Relaxed structures: Fdd2 Sr3P4(100) on F-43m InP(110)

2 cells of Sr3P4(100) on 4 of InP(110), with [001] along [001]; the film is strained by +0.8% and −4.1% in the plane and +1.4% along its normal. The learned potential PET-MAD placed the film on the substrate, for up to three pairs of terminations. DFT then relaxed up to 6 Å on each side of the interface, with the rest of the substrate held and the rest of the film rigid, and the same atoms of each slab alone.

The interface (44 In, 100 P and 42 Sr atoms), relaxed in r2SCAN+rVV10:
186
Lattice="0 5.886 0 -16.6482 0 0 0 0 61.44" pbc="T T F"
P -14.569 4.235 6.748
P -10.407 4.235 6.748
P -6.245 4.235 6.748
P -2.083 4.235 6.748
In -12.489 5.468 7.409
In -8.327 5.468 7.409
In -4.165 5.468 7.409
In -0.003 5.468 7.409
In -14.565 2.93 8.968
In -10.403 2.93 8.968
In -6.24 2.93 8.968
In -2.079 2.93 8.968
P -16.646 1.466 9.068
P -12.484 1.466 9.068
P -8.322 1.466 9.068
P -4.16 1.466 9.068
P -14.566 4.383 11.102
P -10.404 4.383 11.102
P -6.242 4.383 11.102
P -2.08 4.383 11.102
In -16.646 5.865 11.162
In -12.484 5.865 11.162
In -8.322 5.865 11.162
In -4.16 5.865 11.162
P -12.486 1.472 13.208
P -8.324 1.472 13.208
P -4.162 1.472 13.208
P 0 1.472 13.208
In -14.567 2.943 13.208
In -10.405 2.943 13.208
In -6.243 2.943 13.208
In -2.081 2.943 13.208
In -12.486 0 15.289
In -8.324 0 15.289
In -4.162 0 15.289
In 0 0 15.289
P -14.567 4.415 15.289
P -10.405 4.415 15.289
P -6.243 4.415 15.289
P -2.081 4.415 15.289
P -12.486 1.472 17.37
P -8.324 1.472 17.37
P -4.162 1.472 17.37
P 0 1.472 17.37
In -14.567 2.943 17.37
In -10.405 2.943 17.37
In -6.243 2.943 17.37
In -2.081 2.943 17.37
In -12.486 0 19.451
In -8.324 0 19.451
In -4.162 0 19.451
In 0 0 19.451
P -14.567 4.415 19.451
P -10.405 4.415 19.451
P -6.243 4.415 19.451
P -2.081 4.415 19.451
P -12.486 1.472 21.532
P -8.324 1.472 21.532
P -4.162 1.472 21.532
P 0 1.472 21.532
In -14.567 2.943 21.532
In -10.405 2.943 21.532
In -6.243 2.943 21.532
In -2.081 2.943 21.532
In -12.45 5.822 23.534
In -8.332 0.031 23.623
P -14.575 4.41 23.578
P -6.224 4.478 23.571
In -0.043 5.854 23.589
In -4.109 0.053 23.669
P -10.37 4.385 23.66
P -2.096 4.367 23.683
In -14.558 2.774 25.533
P -12.425 1.405 25.573
In -6.155 2.997 25.636
P -0.068 1.43 25.676
P -8.332 1.609 25.683
P -4.125 1.474 25.806
In -10.464 3.015 25.836
In -2.099 3.005 25.891
In -16.567 5.52 27.45
In -12.702 5.691 27.515
In -8.517 5.808 27.518
P -6.188 4.778 27.572
P -14.585 4.025 27.659
P -10.518 4.382 28.099
In -4.015 0.427 28.233
P -2.017 4.231 28.19
P -5.813 2.971 28.77
P -13.266 1.434 29.363
P -15.064 0.201 29.94
P -7.454 2.142 29.885
Sr -15.466 3.081 30.447
Sr -6.854 5.187 30.627
Sr -10.281 2.564 30.666
Sr -1.703 5.733 30.758
Sr -4.236 2.565 31.139
Sr -12.622 5.517 31.48
P -15.635 0.06 32.074
P -7.311 2.596 32.103
P -4.315 5.586 32.285
P -12.744 2.732 32.477
P -0.35 1.641 32.877
P -8.687 4.236 32.864
P -3.014 4.212 33.423
P -11.411 1.322 33.481
Sr -8.525 1.251 34.438
Sr -0.148 4.345 34.42
Sr -3.003 1.273 34.577
Sr -14.301 1.375 34.619
Sr -11.304 4.219 34.642
Sr -5.941 4.253 34.561
P -11.316 1.29 35.719
P -2.992 4.233 35.719
P -5.865 1.253 35.953
P -14.189 4.196 35.953
P -10.028 2.723 36.819
P -1.704 5.666 36.819
P -15.484 2.764 37.044
P -7.16 5.707 37.044
Sr -1.714 2.784 38.129
Sr -10.038 5.727 38.129
Sr -7.207 2.763 38.189
Sr -15.532 5.706 38.189
Sr -12.676 2.793 38.261
Sr -4.352 5.736 38.261
P -15.55 2.773 39.356
P -7.226 5.716 39.356
P -4.377 2.744 39.571
P -12.701 5.686 39.571
P -8.536 1.27 40.435
P -0.212 4.213 40.435
P -3.058 1.3 40.642
P -11.383 4.244 40.642
Sr -0.185 1.319 41.738
Sr -8.509 4.262 41.738
Sr -11.373 1.294 41.813
Sr -3.049 4.237 41.813
Sr -5.874 1.315 41.876
Sr -14.198 4.258 41.876
P -2.992 1.29 42.952
P -11.316 4.233 42.952
P -14.189 1.253 43.186
P -5.865 4.196 43.186
P -1.704 2.723 44.052
P -10.028 5.666 44.052
P -7.16 2.764 44.277
P -15.484 5.707 44.277
Sr -15.532 2.763 45.422
Sr -10.038 2.784 45.362
Sr -7.207 5.706 45.422
Sr -1.714 5.727 45.362
Sr -4.352 2.793 45.494
Sr -12.676 5.736 45.494
P -7.226 2.773 46.589
P -15.55 5.716 46.589
P -12.701 2.744 46.804
P -4.377 5.686 46.804
P -0.212 1.27 47.668
P -8.536 4.213 47.668
P -11.383 1.3 47.875
P -3.058 4.244 47.875
Sr -3.075 1.279 49.011
Sr -8.406 1.365 48.971
Sr -11.4 4.222 49.011
Sr -0.082 4.308 48.971
Sr -14.219 1.283 49.107
Sr -5.895 4.226 49.107
P -11.321 1.265 50.106
P -2.997 4.208 50.106
P -5.602 1.76 50.972
P -13.926 4.703 50.972
P -6.997 0.03 51.345
P -10.003 2.611 51.269
P -15.321 2.973 51.345
P -1.679 5.554 51.269
Sr -1.552 2.492 52.113
Sr -9.876 5.435 52.113
Sr -12.733 2.379 52.562
Sr -4.409 5.322 52.562
Sr -7.683 2.32 53.361
Sr -16.007 5.263 53.361
P -15.409 2.315 53.572
P -7.085 5.258 53.572
P -0.498 2.796 54.744
P -8.822 5.74 54.744

The strained slab of Fdd2 Sr3P4(100) alone (56 P and 42 Sr atoms), relaxed in r2SCAN+rVV10:
98
Lattice="0 5.886 0 -16.6482 0 0 0 0 40.32" pbc="T T F"
P -5.494 2.717 7.214
P -13.819 5.619 7.217
P -7.325 2.41 8.274
P -15.659 5.354 8.271
Sr -15.003 2.359 8.588
Sr -6.686 5.301 8.602
Sr -9.949 2.476 9.358
Sr -1.628 5.42 9.358
Sr -4.481 2.535 9.841
Sr -12.808 5.476 9.846
P -7.31 2.878 10.568
P -15.636 5.826 10.567
P -12.652 2.629 10.675
P -4.33 5.573 10.677
P -0.344 1.659 11.091
P -8.668 4.597 11.096
P -11.322 1.282 11.836
P -2.998 4.226 11.836
Sr -8.451 1.319 12.825
Sr -0.126 4.263 12.824
Sr -2.937 1.284 12.938
Sr -14.278 1.384 12.942
Sr -11.261 4.226 12.938
Sr -5.954 4.325 12.943
P -11.287 1.31 14.079
P -2.963 4.253 14.079
P -5.836 1.273 14.313
P -14.16 4.216 14.313
P -9.999 2.743 15.179
P -1.675 5.686 15.179
P -15.455 2.784 15.404
P -7.131 5.727 15.404
Sr -7.179 2.783 16.549
Sr -1.685 2.804 16.489
Sr -15.503 5.726 16.549
Sr -10.009 5.747 16.489
Sr -12.647 2.813 16.62
Sr -4.323 5.756 16.62
P -15.521 2.794 17.715
P -7.197 5.737 17.715
P -4.348 2.764 17.93
P -12.672 5.707 17.93
P -8.507 1.29 18.795
P -0.183 4.233 18.795
P -3.029 1.321 19.001
P -11.354 4.263 19.001
Sr -0.156 1.339 20.098
Sr -8.48 4.282 20.098
Sr -11.344 1.314 20.173
Sr -5.845 1.335 20.235
Sr -14.169 4.277 20.235
Sr -3.02 4.257 20.173
P -2.963 1.31 21.312
P -11.287 4.253 21.312
P -14.16 1.273 21.546
P -5.836 4.216 21.546
P -1.675 2.743 22.412
P -9.999 5.686 22.412
P -7.131 2.784 22.637
P -15.455 5.727 22.637
Sr -10.009 2.804 23.722
Sr -1.685 5.747 23.722
Sr -15.503 2.783 23.782
Sr -7.179 5.726 23.782
Sr -4.323 2.813 23.854
Sr -12.647 5.756 23.854
P -7.197 2.794 24.948
P -15.521 5.737 24.948
P -12.672 2.764 25.163
P -4.348 5.707 25.163
P -0.183 1.29 26.028
P -8.507 4.233 26.028
P -11.354 1.321 26.234
P -3.029 4.263 26.234
Sr -8.377 1.385 27.331
Sr -0.053 4.328 27.331
Sr -3.047 1.299 27.371
Sr -11.371 4.242 27.371
Sr -14.19 1.303 27.467
Sr -5.865 4.246 27.467
P -11.292 1.285 28.466
P -2.968 4.228 28.466
P -5.573 1.78 29.332
P -13.897 4.723 29.332
P -9.974 2.631 29.629
P -1.65 5.574 29.629
P -6.968 0.05 29.705
P -15.292 2.993 29.705
Sr -1.523 2.512 30.472
Sr -9.847 5.455 30.472
Sr -12.704 2.399 30.922
Sr -4.38 5.342 30.922
Sr -7.654 2.34 31.721
Sr -15.978 5.283 31.721
P -15.38 2.335 31.931
P -7.056 5.278 31.931
P -0.469 2.817 33.104
P -8.793 5.76 33.104
